Trigonal ZnSnPbCl6 from first principles

This crystal was built from CdSn2Cl6 (P-31m; itself a randomly generated crystal) by replacing 50% of the Sn by Pb in an ordered pattern, then replacing Cd by Zn.

How was it computed?
PBEsol: plane-wave DFT (VASP), gave the structure
HSE03: hybrid DFT (VASP), at the PBEsol geometry
PET-OMat-S: machine-learned potential, relaxed for itself

Computing times, on virtual CPUs of a shared server
Method | k-points | One run
PBEsol (VASP) | 4×4×4 | not given
r2SCAN (GPAW) | 4×4×4 | 2.5 min on 8 CPUs
HSE03 (VASP) | 2×2×2 | not given
PET-OMat-S | n/a | under 1 s on 1 CPU
One run is the wall time to compute the 9-atom cell from scratch, at fixed geometry with those k-points, plus any analysis of its bands, orbitals and charges, which differs between methods.

A machine-learned potential finds that this structure, once disturbed, distorts and gains at least 89 meV per atom. Spin-orbit coupling is left out of the properties listed below, though the crystal holds Pb. In PBEsol, the conduction edge lies off the points of symmetry and was only roughly located, which at times puts the electron mass 10% or more off.

Where are the atoms?
The crystal is trigonal (P312). Its primitive cell in JSON:
{"lattice_angstrom": [[6.7896, 0.0, 0.0], [-3.3948, 5.8799, 0.0], [0.0, 0.0, 5.8595]], "species": ["Cl", "Cl", "Cl", "Cl", "Cl", "Cl", "Zn", "Pb", "Sn"], "fractional": [[0.9943, 0.6916, 0.2283], [0.6973, 0.0057, 0.2283], [0.3084, 0.3027, 0.2283], [0.9943, 0.3027, 0.7717], [0.6973, 0.6916, 0.7717], [0.3084, 0.0057, 0.7717], [0.0, 0.0, 0.0], [0.3333, 0.6667, 0.5], [0.6667, 0.3333, 0.5]]}

What does the calculation predict?
Method | Band gap (eV) | Formation energy (eV/atom) | Volume per atom (Å³) | Harmonic-mean electron mass (m_e)
PBEsol | 1.46 | −1.034 | 25.99 | 0.328
HSE03 | 2.25 | n/a | n/a | n/a
PET-OMat-S | n/a | −1.194 | 27.56 | n/a

In PBEsol the gap is indirect; the valence edge is mainly Cl p and Sn s.

What is known of its stability?
At 0 K, PBEsol finds a vibration that is very soft or unstable.